Relaxed surfaces of Sc3N2H3 (R-3m)

Miller indices refer to the conventional cell with roughly a = 3.2 Å, c = 24.0 Å. A slab's termination, or an adsorbate's site, needn't be the most stable one. Unless it was free, the lattice is the bulk crystal's, which may come from another functional.

A (0001) slab (12 H, 8 N and 12 Sc atoms), relaxed in r2SCAN:
32
Lattice="3.2291 0 0 0 5.593 0 0 0 30.646" pbc="T T F"
H 0 0.017 7.678
H 0 3.568 7.915
H 1.615 1.074 8.085
Sc 1.615 4.736 8.712
Sc 0 1.781 8.88
N 1.615 2.813 10.086
N 0 5.589 10.122
Sc 0 3.725 11.345
Sc 1.615 0.915 11.411
N 0 1.863 12.671
N 1.615 4.664 12.673
Sc 1.615 2.801 13.948
Sc 0 5.587 13.965
H 1.615 0.934 14.608
H 0 3.726 14.614
H 0 1.857 15.323
H 1.615 4.668 15.323
H 1.615 2.799 16.032
H 0 5.591 16.038
Sc 1.615 0.938 16.681
Sc 0 3.724 16.698
N 0 1.861 17.973
N 1.615 4.662 17.975
Sc 0 0.017 19.235
Sc 1.615 2.8 19.301
N 1.615 0.936 20.524
N 0 3.712 20.56
Sc 1.615 4.744 21.766
Sc 0 1.789 21.934
H 0 5.451 22.561
H 1.615 2.957 22.731
H 1.615 0.915 22.968

A (0001) slab (6 H, 4 N and 6 Sc atoms), relaxed in r2SCAN with the first 7 atoms held:
16
Lattice="3.2291 0 0 -1.6145 2.7965 0 0 0 29.9272" pbc="T T F"
N 0 1.864 12.669
Sc 0 0 13.961
H 1.615 0.932 14.604
H 0 1.864 15.323
H 0 0 16.042
Sc 1.615 0.932 16.685
N 0 1.864 17.977
H 0 0 7.708
H 1.615 0.932 7.994
Sc 0 1.864 8.748
N 0 0 10.132
Sc 1.615 0.932 11.333
Sc 0 0 19.211
N 1.615 0.932 20.605
Sc 0 1.864 21.738
H 0 0 22.779
